Relaxed point defects in Ca2ScO3 (Immm)

Each is one defect in a periodic cell, named by the atoms that it adds and removes. Nearby atoms may have rearranged, and its site needn't be the most stable one. Unless it was free, the lattice is the bulk crystal's, which may come from another functional.

One interstitial N atom (Ca24NO36Sc12), relaxed in r2SCAN with the lattice free:
73
Lattice="-0.0013 9.3855 0.0116 9.9288 4.6913 0.0151 -0.0101 4.6804 -9.9919" pbc="T T T"
Sc 9.855 9.385 -9.97
O 9.771 16.341 -9.965
Sc 3.088 14.051 -9.944
O 4.931 9.406 -8.501
O 8.125 9.399 -8.497
O 2.035 9.57 -8.452
O 9.796 13.152 -8.486
N 1.507 14.085 -8.524
O 4.745 14.098 -8.501
O 7.647 14.279 -8.478
Ca 8.15 11.794 -8.35
Ca 1.521 7.106 -8.348
Ca 4.815 7.062 -8.315
Ca 1.55 11.742 -8.277
Ca 4.828 11.751 -8.306
Ca 8.088 16.45 -8.278
Ca 3.142 4.717 -6.673
Ca 9.806 9.393 -6.662
Ca 3.238 9.407 -6.602
Ca 6.503 9.413 -6.649
Ca 6.424 14.1 -6.617
Ca 9.797 14.072 -6.567
O 3.174 7.065 -6.479
O 6.461 7.073 -6.495
O 3.202 11.757 -6.467
O 6.496 11.751 -6.495
O 9.779 16.419 -6.478
O 9.789 11.659 -6.282
O 1.519 4.683 -4.967
O 4.806 4.712 -4.972
Sc 1.521 7.025 -4.956
Sc 4.83 7.046 -4.979
Sc 8.128 7.063 -4.982
O 1.534 9.392 -4.968
O 4.859 9.406 -4.962
O 8.132 9.373 -4.969
Sc 8.136 11.723 -4.954
Sc 1.528 11.761 -4.97
Sc 4.825 11.753 -4.972
O 8.121 14.083 -4.967
O 9.794 7.036 -3.478
O 3.169 7.05 -3.456
O 6.478 7.052 -3.471
O 3.172 11.745 -3.456
O 6.485 11.743 -3.455
O 9.793 11.728 -3.407
Ca 3.174 4.705 -3.323
Ca 6.476 4.702 -3.33
Ca 3.182 9.396 -3.314
Ca 6.484 9.398 -3.316
Ca 9.788 9.378 -3.323
Ca 9.787 14.075 -3.294
Ca 1.532 2.337 -1.696
Ca 1.543 7.041 -1.672
Ca 8.118 7.015 -1.701
Ca 4.836 7.065 -1.689
Ca 8.11 11.745 -1.667
Ca 4.823 11.753 -1.681
O 1.497 4.695 -1.472
O 4.856 4.717 -1.52
O 8.089 4.661 -1.545
O 1.542 9.357 -1.547
O 4.817 9.409 -1.526
O 8.143 9.385 -1.478
O 9.771 6.681 -0.245
O 3.202 2.43 -0.021
Sc 3.264 4.733 0.007
Sc 6.512 4.696 -0.015
O 3.217 7.097 -0.022
O 6.473 7.084 -0.003
Sc 6.389 9.42 0.005
Sc 9.763 9.502 -0.043
O 6.453 11.822 -0.005
